Relaxed point defects in Si4P2S5 (P42/mcm)

Each is one defect in a periodic cell, named by the atoms that it adds and removes. Nearby atoms may have rearranged, and its site needn't be the most stable one. Unless it was free, the lattice is the bulk crystal's, which may come from another functional.

One interstitial Si atom (P16S40Si33, charge +2), loosely relaxed in r2SCAN:
89
Lattice="10.4953 10.4953 0 -10.4953 10.4953 0 0 0 15.4364" pbc="T T T"
S 1.487 11.353 0.007
S -1.121 9.31 0.052
Si -2.763 11.03 0.361
Si 10.36 10.532 1.347
Si 0.312 10.312 1.438
S -3.736 9.473 2.249
P -1.19 11.727 2.315
P 1.302 19.576 2.316
S -6.701 11.66 2.355
P -1.434 1.434 2.533
P 1.514 8.916 2.648
S 1.144 14.434 2.595
S -1.235 17.19 2.643
S 1.165 3.901 2.762
S -1.17 6.564 2.804
S 3.852 11.634 2.829
S 6.595 9.357 2.87
Si -5.264 10.594 3.446
Si -8.009 10.454 3.622
Si -2.426 10.463 3.706
Si 0.015 13.076 3.749
Si -0.063 15.809 3.734
Si -0.041 18.551 3.81
Si 0.058 2.441 3.883
Si -0.005 5.19 3.981
Si -0.045 7.942 3.975
Si 2.491 10.477 3.985
Si 5.254 10.53 4.031
Si 8.018 10.537 3.965
S -6.455 9.284 4.585
S -3.874 11.748 4.584
S -1.273 14.379 4.797
S 1.112 17.114 4.921
S -1.076 3.771 5.135
S 6.64 11.688 5.146
S 1.042 6.597 5.213
P -1.527 9.111 5.222
S 3.856 9.447 5.25
P -8.943 11.815 5.155
P 1.239 11.899 5.215
P -1.337 19.619 5.298
Si -10.335 10.464 6.324
Si -0.205 10.577 6.353
S -0.934 1.213 7.683
S -9.193 9.301 7.717
S 0.936 9.405 7.731
S -1.358 11.747 7.723
Si -10.362 10.48 9.089
Si -0.201 10.59 9.13
P 9.13 9.133 10.101
P -8.994 11.851 10.244
P 1.273 11.912 10.212
S -1.122 3.813 10.29
S 1.001 6.651 10.26
P -1.568 9.192 10.267
S 3.813 9.374 10.271
S 6.584 11.66 10.284
S 1.097 17.115 10.46
S -1.253 14.354 10.594
S -6.524 9.32 10.727
S -3.916 11.782 10.814
Si 5.222 10.499 11.433
Si 0.017 2.471 11.523
Si -0.054 5.226 11.462
Si -0.112 7.987 11.491
Si 2.451 10.47 11.487
Si 7.99 10.531 11.451
Si -0.063 18.539 11.575
Si -8.033 10.472 11.744
Si 0.009 13.042 11.69
Si -0.061 15.791 11.651
Si -2.497 10.545 11.806
Si -5.285 10.562 11.916
S -1.234 6.582 12.637
S 6.596 9.345 12.576
S 3.835 11.62 12.63
S 1.123 3.919 12.658
S -1.251 17.173 12.734
S 1.158 14.443 12.798
P 1.409 8.969 12.853
P 9.035 11.933 12.873
S -6.731 11.643 13.013
P 1.28 19.584 13.05
S -3.833 9.44 13.088
P -1.275 11.871 13.175
Si 0.189 10.414 14.005
Si 10.351 10.531 14.034
S 0.998 1.231 15.411
S 9.134 9.427 15.42

One interstitial Si atom (P16S40Si33, charge +1, atomic moments summing to 0.4 μB), loosely relaxed in r2SCAN:
89
Lattice="10.4953 10.4953 0 -10.4953 10.4953 0 0 0 15.4364" pbc="T T T"
S -1.296 9.426 0.186
Si -3.18 10.827 0.45
Si -0.049 0.066 1.307
Si 0.125 10.575 1.489
P -9.101 9.125 2.281
S -3.648 9.518 2.441
S -6.595 11.694 2.444
P -1.341 1.478 2.487
P 1.46 9.124 2.531
P -1.242 12.039 2.482
S 1.242 3.945 2.727
S 6.701 9.396 2.704
S -1.051 17.085 2.67
S -1.118 6.636 2.777
S 3.927 11.662 2.778
S 1.358 14.39 2.783
Si -7.949 10.48 3.639
Si -5.195 10.623 3.599
Si -2.331 10.64 3.843
Si 0.078 18.544 3.763
Si 0.126 2.5 3.857
Si 0.079 5.273 3.921
Si 0.022 8.051 3.905
Si 5.333 10.504 3.901
Si 8.094 10.543 3.865
Si 0.154 15.79 3.856
Si 2.572 10.498 3.95
Si 0.194 13.034 3.957
S -6.451 9.296 4.654
S -3.873 11.748 4.826
S 1.303 17.226 4.931
S 3.973 9.318 5.049
S -0.99 3.857 5.094
S 1.176 6.694 5.086
S 6.701 11.649 5.063
S -0.967 14.438 5.075
P -8.928 11.836 5.154
P -1.285 19.609 5.195
P -1.381 9.192 5.258
P 1.513 11.888 5.369
Si -10.356 10.479 6.274
Si 0.03 10.551 6.406
S -1.029 1.201 7.601
S -9.257 9.324 7.709
S 1.118 9.349 7.805
S -1.155 11.72 7.758
Si -10.471 10.498 9.041
Si -0.059 10.523 9.17
P 9.045 9.116 10.052
P 1.375 1.387 10.188
P -1.487 9.106 10.182
S -1.199 3.847 10.334
P 1.306 11.884 10.339
S 1.064 6.625 10.447
S 6.454 11.584 10.367
S 1.021 17.056 10.432
S -6.72 9.288 10.459
S 3.706 9.267 10.504
S -3.983 11.624 10.485
S -1.297 14.312 10.496
Si -0.084 2.456 11.526
Si -0.107 5.215 11.545
Si 7.921 10.469 11.465
Si -0.132 18.508 11.511
Si -0.137 7.979 11.582
Si -5.358 10.438 11.613
Si -2.594 10.444 11.598
Si 5.15 10.416 11.585
Si -8.115 10.454 11.603
Si -0.168 15.744 11.615
Si 2.377 10.438 11.7
Si -0.128 12.98 11.688
S 6.591 9.257 12.639
S 1.024 3.852 12.722
S -1.317 6.572 12.675
S -3.966 9.238 12.712
S -1.352 17.167 12.662
S 3.819 11.53 12.839
S -6.717 11.569 12.793
P 8.967 11.88 12.875
S 0.948 14.404 12.858
P -1.55 11.843 13.043
P 1.242 19.56 12.953
P 1.233 9.015 13.052
Si 10.354 10.506 13.991
Si -0.09 10.501 14.064
S 1.056 1.217 15.312
S 9.197 9.413 15.433
S 1.182 11.619 15.386

Si in place of one S atom (P16S39Si33, charge -2), relaxed in r2SCAN:
88
Lattice="10.4953 10.4953 0 -10.4953 10.4953 0 0 0 15.4364" pbc="T T T"
Si 1.453 1.454 0.005
S -1.168 9.326 0
S 1.156 11.652 0
S -1.122 19.86 0.001
Si 0.111 0.118 1.278
Si -0.007 10.49 1.383
P 1.387 9.095 2.46
P -1.397 11.882 2.466
P 9.088 11.858 2.477
P 1.355 19.588 2.473
S 1.109 3.88 2.673
S -1.16 6.621 2.719
S -3.872 9.334 2.722
S -6.615 11.598 2.67
S 3.878 11.629 2.73
S 1.134 14.377 2.733
S 6.638 9.35 2.753
S -1.152 17.129 2.76
Si -0.035 2.454 3.831
Si -8.043 10.459 3.829
Si 0.002 5.23 3.866
Si -0.005 8.012 3.859
Si -5.264 10.495 3.868
Si -2.481 10.489 3.864
Si 2.472 10.481 3.86
Si 5.256 10.471 3.898
Si 8.044 10.523 3.913
Si -0.009 12.965 3.866
Si -0.023 15.751 3.904
Si 0.022 18.54 3.911
S -1.131 3.871 5.041
S 1.159 6.633 5.005
S 3.842 9.307 5.01
S -6.628 9.361 5.037
S -3.86 11.651 5.011
S -1.174 14.332 5.025
S 6.582 11.608 5.095
S 1.109 17.085 5.096
P 1.4 1.4 5.217
P -1.397 9.094 5.253
P 9.094 9.097 5.306
P 1.39 11.877 5.251
Si 0.016 0.018 6.329
Si -0.004 10.486 6.331
S -1.124 1.199 7.721
S 1.158 9.324 7.72
S -9.299 9.371 7.721
S -1.163 11.649 7.712
Si 0.016 0.018 9.112
Si -0.002 10.486 9.101
P 9.092 9.095 10.132
P -1.396 9.099 10.182
P -9.093 11.894 10.222
P 1.387 11.878 10.185
S 1.108 17.079 10.337
S -1.133 3.861 10.405
S 1.154 6.63 10.426
S 3.844 9.317 10.417
S -6.627 9.357 10.396
S 6.592 11.615 10.355
S -3.866 11.651 10.431
S -1.181 14.331 10.413
Si 5.26 10.473 11.54
Si 8.049 10.52 11.532
Si -0.026 15.75 11.532
Si 0.023 18.537 11.523
Si -0.033 2.449 11.614
Si 0.001 5.227 11.572
Si -0.005 8.012 11.572
Si -8.043 10.453 11.606
Si -5.266 10.49 11.567
Si -2.485 10.487 11.575
Si 2.474 10.482 11.572
Si -0.012 12.965 11.571
S -1.16 6.621 12.716
S -3.873 9.326 12.712
S 6.638 9.342 12.681
S 3.881 11.627 12.708
S 1.131 14.375 12.703
S -1.153 17.128 12.676
S 1.107 3.879 12.769
S -6.615 11.598 12.76
P 1.387 9.096 12.97
P -1.398 11.878 12.971
P 9.097 11.85 12.973
P 1.362 19.575 12.962
Si -0.005 10.487 14.053
Si -10.371 10.602 14.163

Si in place of one S atom (P16S39Si33, charge -1, atomic moments summing to 0.3 μB), relaxed in r2SCAN:
88
Lattice="10.4953 10.4953 0 -10.4953 10.4953 0 0 0 15.4364" pbc="T T T"
Si -9.056 11.929 0.003
S -1.128 19.857 0.003
Si 0.076 0.074 1.339
Si -0.004 10.492 1.38
P 1.387 9.097 2.462
P -1.396 11.883 2.466
P 9.083 11.869 2.487
P 1.373 19.576 2.488
S 1.115 3.879 2.685
S -1.168 6.625 2.72
S -3.868 9.325 2.721
S 6.629 9.329 2.747
S -6.614 11.606 2.686
S 3.881 11.629 2.727
S 1.135 14.376 2.73
S -1.168 17.121 2.753
Si -0.024 2.467 3.844
Si -8.027 10.468 3.845
Si -0.007 5.24 3.867
Si -0.004 8.013 3.859
Si -5.254 10.485 3.868
Si -2.481 10.489 3.861
Si 2.475 10.483 3.862
Si 5.252 10.47 3.892
Si 8.025 10.503 3.894
Si -0.009 12.969 3.865
Si -0.023 15.746 3.898
Si 0.007 18.519 3.895
S -1.136 3.875 5.041
S 1.158 6.628 5.004
S 3.847 9.315 5.018
S -6.62 9.355 5.041
S -3.867 11.65 5.007
S -1.174 14.34 5.026
S 6.597 11.612 5.075
S 1.118 17.094 5.078
P 1.41 1.408 5.227
P -1.394 9.098 5.256
P 9.111 9.112 5.293
P 1.39 11.881 5.252
Si 0.025 0.026 6.336
Si -0.001 10.49 6.338
S -1.122 1.205 7.719
S 1.161 9.327 7.719
S -9.293 9.372 7.719
S -1.164 11.653 7.718
Si 0.025 0.026 9.102
Si -0.002 10.49 9.099
P 9.111 9.114 10.146
P -1.396 9.096 10.177
P -9.087 11.901 10.215
P 1.39 11.883 10.183
S -1.139 3.872 10.401
S 1.156 6.626 10.43
S 3.849 9.32 10.414
S -6.62 9.354 10.395
S -3.867 11.648 10.429
S 6.599 11.618 10.369
S -1.178 14.338 10.412
S 1.115 17.09 10.357
Si 5.252 10.473 11.545
Si 8.024 10.503 11.546
Si -0.026 15.744 11.539
Si 0.006 18.516 11.54
Si -0.024 2.467 11.597
Si -0.008 5.24 11.571
Si -0.005 8.013 11.575
Si -8.026 10.465 11.593
Si -5.253 10.482 11.568
Si -2.48 10.487 11.574
Si 2.475 10.484 11.573
Si -0.011 12.967 11.571
S -1.168 6.627 12.716
S -3.867 9.321 12.713
S 6.627 9.327 12.689
S 3.879 11.629 12.711
S 1.133 14.374 12.706
S -1.17 17.119 12.684
S 1.114 3.881 12.754
S -6.613 11.602 12.753
P 1.372 19.573 12.948
P 1.389 9.095 12.971
P -1.399 11.881 12.971
P 9.088 11.863 12.954
Si -0.003 10.49 14.052
Si -10.416 10.566 14.104
S -1.167 9.329 15.434
S 1.159 11.654 15.434

S in place of one P atom (P31S81Si64, charge +1), relaxed in r2SCAN:
176
Lattice="-20.9905 0 0 0 -20.9905 0 -10.4953 -10.4953 15.4364" pbc="T T T"
S -9.342 -19.814 0.013
S -1.153 -11.663 0.004
S -19.816 -9.341 0.012
S -9.327 -9.326 0
S -11.663 -1.152 0.004
Si -20.983 -20.989 1.334
Si -10.503 -20.982 1.386
Si -20.983 -10.503 1.385
Si -10.49 -10.489 1.387
P -19.62 -22.394 2.457
P -9.107 -22.381 2.467
P -22.393 -19.626 2.453
P -11.903 -19.581 2.469
P -19.581 -11.903 2.468
P -9.093 -11.886 2.465
P -22.382 -9.107 2.467
P -11.886 -9.092 2.465
S -14.408 -22.108 2.746
S -3.884 -22.14 2.705
S -6.634 -19.831 2.711
S -9.348 -17.119 2.711
S -22.109 -14.407 2.74
S -11.643 -14.359 2.709
S -3.862 -11.654 2.712
S -14.359 -11.642 2.709
S -17.119 -9.348 2.711
S -6.612 -9.343 2.712
S -19.831 -6.634 2.712
S -9.343 -6.612 2.713
S -22.136 -3.883 2.708
S -11.653 -3.862 2.713
S -17.148 -19.788 2.76
S -19.79 -17.148 2.755
Si -18.479 -21.053 3.801
Si -21.055 -18.479 3.796
Si -20.987 -23.507 3.864
Si -10.503 -23.462 3.864
Si -23.507 -20.989 3.86
Si -12.962 -20.973 3.879
Si -8.038 -20.982 3.865
Si -5.277 -20.986 3.861
Si -15.731 -20.942 3.912
Si -10.5 -18.503 3.869
Si -20.945 -15.731 3.907
Si -10.494 -15.733 3.864
Si -20.973 -12.963 3.877
Si -10.49 -12.964 3.862
Si -23.462 -10.504 3.864
Si -18.503 -10.5 3.868
Si -15.733 -10.494 3.864
Si -12.964 -10.49 3.862
Si -8.013 -10.491 3.863
Si -5.243 -10.499 3.865
Si -20.982 -8.04 3.865
Si -10.491 -8.012 3.863
Si -20.985 -5.278 3.864
Si -10.499 -5.242 3.866
S -6.634 -22.136 5.016
S -14.361 -19.805 5.048
S -3.879 -19.832 5.015
S -11.647 -17.11 5.021
S -19.807 -14.364 5.046
S -9.339 -14.361 5.013
S -17.11 -11.647 5.02
S -6.621 -11.645 5.017
S -3.858 -9.353 5.019
S -14.361 -9.34 5.014
S -22.136 -6.635 5.016
S -11.646 -6.62 5.017
S -19.833 -3.881 5.021
S -9.353 -3.858 5.02
S -17.148 -22.09 5.069
S -19.711 -19.707 5.149
S -22.096 -17.148 5.06
P -22.4 -22.399 5.227
P -11.901 -22.382 5.269
P -9.102 -19.583 5.264
P -22.382 -11.902 5.268
P -11.887 -11.887 5.258
P -19.583 -9.103 5.264
P -9.092 -9.092 5.257
Si -10.497 -20.981 6.347
Si -20.981 -10.499 6.346
Si -10.49 -10.49 6.335
Si -21.066 -21.064 6.389
S -19.79 -22.114 7.698
S -9.335 -22.148 7.719
S -22.117 -19.789 7.698
S -11.653 -19.817 7.728
S -19.818 -11.654 7.728
S -9.329 -11.654 7.718
S -22.148 -9.335 7.718
S -11.654 -9.329 7.718
Si -20.953 -20.951 9.129
Si -10.49 -20.984 9.11
Si -20.984 -10.489 9.11
Si -10.491 -10.491 9.096
P -22.359 -22.358 10.164
P -11.886 -22.383 10.186
P -19.564 -19.561 10.196
P -9.088 -19.589 10.186
P -22.383 -11.884 10.187
P -11.89 -11.89 10.174
P -19.589 -9.088 10.186
P -9.092 -9.092 10.172
S -22.138 -27.603 10.424
S -11.642 -27.611 10.424
S -9.338 -24.857 10.425
S -19.823 -24.85 10.419
S -27.604 -22.138 10.424
S -17.111 -22.13 10.43
S -24.851 -19.822 10.42
S -14.352 -19.828 10.432
S -22.133 -17.109 10.432
S -11.639 -17.121 10.432
S -19.829 -14.352 10.433
S -9.339 -14.365 10.422
S -27.608 -11.641 10.422
S -17.12 -11.639 10.433
S -24.856 -9.337 10.425
S -14.363 -9.339 10.424
Si -20.985 -26.227 11.571
Si -10.49 -26.233 11.576
Si -20.968 -23.455 11.57
Si -10.486 -23.463 11.58
Si -26.228 -20.985 11.571
Si -23.456 -20.967 11.571
Si -18.495 -20.982 11.592
Si -15.727 -20.977 11.583
Si -12.959 -20.984 11.585
Si -8.008 -20.988 11.58
Si -20.985 -18.493 11.593
Si -10.485 -18.512 11.585
Si -20.98 -15.725 11.585
Si -10.487 -15.742 11.579
Si -20.985 -12.957 11.585
Si -10.495 -12.972 11.567
Si -26.232 -10.49 11.576
Si -23.462 -10.485 11.581
Si -18.511 -10.484 11.586
Si -15.741 -10.487 11.581
Si -12.971 -10.496 11.569
Si -8.011 -10.486 11.567
Si -20.988 -8.007 11.58
Si -10.485 -8.012 11.569
S -19.837 -27.597 12.73
S -9.336 -27.613 12.727
S -11.64 -24.857 12.731
S -22.139 -24.836 12.71
S -24.837 -22.139 12.71
S -14.359 -22.134 12.734
S -27.599 -19.837 12.73
S -17.106 -19.826 12.736
S -19.829 -17.105 12.738
S -9.334 -17.115 12.734
S -22.136 -14.356 12.735
S -11.642 -14.361 12.727
S -24.856 -11.639 12.731
S -14.36 -11.643 12.729
S -27.613 -9.337 12.726
S -17.114 -9.333 12.735
P -19.583 -22.377 12.975
P -9.086 -22.387 12.977
P -22.379 -19.582 12.975
P -11.881 -19.59 12.984
P -19.59 -11.88 12.985
P -9.088 -11.894 12.962
P -22.387 -9.085 12.977
P -11.89 -9.092 12.965
Si -10.488 -10.493 14.015
Si -20.983 -20.982 14.06
Si -10.484 -20.992 14.058
Si -20.992 -10.482 14.058
S -30.312 -30.319 15.424
S -22.146 -22.145 15.433
S -11.65 -11.658 15.422
